Relaxed structures from a DFT study of gaseous BBr2I; name: dibromoiodoborane

They can include metastable forms and fragments. An ion may have rearranged or come apart. Learned potentials proposed many of the starting structures.

The cation of BBr2I (1 B, 2 Br and 1 I atoms, charge +1, doublet), relaxed in ωB97X-D3(BJ):
4
pbc="F F F"
B 0.036 0.186 -0.094
Br 0.466 -1.266 -1.214
Br 0.123 1.993 -0.324
I -0.625 -0.913 1.631

The anion of BBr2I (1 B, 2 Br and 1 I atoms, charge -1, doublet), relaxed in ωB97X-D3(BJ):
4
pbc="F F F"
B 0.424 0.046 0.066
Br 0.37 -1.155 -1.527
Br -0.148 1.912 -0.352
I -0.646 -0.803 1.812
